Relaxed crystal structures

Bi3O2Se3 (I4/mmm), relaxed in r2SCAN+D4:
{"group": "I4/mmm", "cell": {"a": 4.019, "c": 44.867}, "sites": [["Bi", "4e", 0, 0, 0.0579], ["Bi", "4e", 0, 0, 0.2047], ["Bi", "4e", 0, 0, 0.387], ["O", "8g", 0, 0.5, 0.0855], ["Se", "4e", 0, 0, 0.1459], ["Se", "4e", 0, 0, 0.2826], ["Se", "4e", 0, 0, 0.4739]]}

GeBi2Se (I4/mmm), relaxed in r2SCAN+D4:
{"group": "I4/mmm", "cell": {"a": 6.007, "c": 6.202}, "sites": [["Bi", "4c", 0, 0.5, 0], ["Se", "2a", 0, 0, 0], ["Ge", "2b", 0, 0, 0.5]]}

Bi4O4Se3 (I4mm), relaxed in r2SCAN+D4:
{"group": "I4mm", "cell": {"a": 10.633, "c": 5.309}, "sites": [["Bi", "8d", 0.229, 0, 0], ["O", "8c", 0.1538, 0.1538, 0.804], ["Se", "2a", 0, 0, 0.3134], ["Se", "4b", 0, 0.5, 0.3202]]}

CdGaBiSe (P-6m2), relaxed in r2SCAN+D4:
{"group": "P-6m2", "cell": {"a": 4.698, "c": 6.159}, "sites": [["Ga", "1a", 0, 0, 0], ["Bi", "1c", "1/3", "2/3", 0], ["Se", "1b", 0, 0, 0.5], ["Cd", "1d", "1/3", "2/3", 0.5]]}

CdGaBiSe (P3m1), relaxed in r2SCAN+D4:
{"group": "P3m1", "cell": {"a": 4.389, "c": 7.203}, "sites": [["Ga", "1a", 0, 0, 0], ["Bi", "1b", "1/3", "2/3", 0.1301], ["Cd", "1b", "1/3", "2/3", 0.5276], ["Se", "1a", 0, 0, 0.6564]]}

ZnGaBiSe (P3m1), relaxed in r2SCAN+D4:
{"group": "P3m1", "cell": {"a": 4.252, "c": 6.923}, "sites": [["Ga", "1a", 0, 0, 0], ["Bi", "1b", "1/3", "2/3", 0.145], ["Zn", "1b", "1/3", "2/3", 0.5342], ["Se", "1a", 0, 0, 0.6416]]}

CdAlBiSe (P3m1), relaxed in r2SCAN+D4:
{"group": "P3m1", "cell": {"a": 4.405, "c": 7.165}, "sites": [["Al", "1a", 0, 0, 0], ["Bi", "1b", "1/3", "2/3", 0.1308], ["Cd", "1b", "1/3", "2/3", 0.5274], ["Se", "1a", 0, 0, 0.6601]]}

CdGaBiSe (R3m), relaxed in r2SCAN+D4:
{"group": "R3m", "cell": {"a": 4.397, "c": 21.522}, "sites": [["Se", "3a", 0, 0, 0], ["Ga", "3a", 0, 0, 0.1145], ["Bi", "3a", 0, 0, 0.4908], ["Cd", "3a", 0, 0, 0.6238]]}

CdGaBiSe (P63mc), relaxed in r2SCAN+rVV10:
{"group": "P6_3mc", "cell": {"a": 4.389, "c": 14.351}, "sites": [["Se", "2a", 0, 0, 0], ["Ga", "2a", 0, 0, 0.1715], ["Bi", "2b", "1/3", "2/3", 0.2361], ["Cd", "2b", "1/3", "2/3", 0.4355]]}

HgGaBiSe (P63mc), relaxed in r2SCAN+rVV10:
{"group": "P6_3mc", "cell": {"a": 4.415, "c": 14.363}, "sites": [["Se", "2a", 0, 0, 0], ["Ga", "2a", 0, 0, 0.1688], ["Bi", "2b", "1/3", "2/3", 0.2316], ["Hg", "2b", "1/3", "2/3", 0.4274]]}

CdGa2Bi2Se (P63mc), relaxed in r2SCAN+rVV10:
{"group": "P6_3mc", "cell": {"a": 4.416, "c": 21.655}, "sites": [["Bi", "2a", 0, 0, 0], ["Cd", "2a", 0, 0, 0.1322], ["Se", "2b", "1/3", "2/3", 0.1749], ["Ga", "2b", "1/3", "2/3", 0.2884], ["Bi", "2b", "1/3", "2/3", 0.8305], ["Ga", "2b", "1/3", "2/3", 0.9569]]}

CdGaBiSe (P63mc), relaxed in r2SCAN+D4:
{"group": "P6_3mc", "cell": {"a": 4.389, "c": 14.393}, "sites": [["Bi", "2a", 0, 0, 0], ["Cd", "2a", 0, 0, 0.1987], ["Se", "2b", "1/3", "2/3", 0.263], ["Ga", "2b", "1/3", "2/3", 0.435]]}
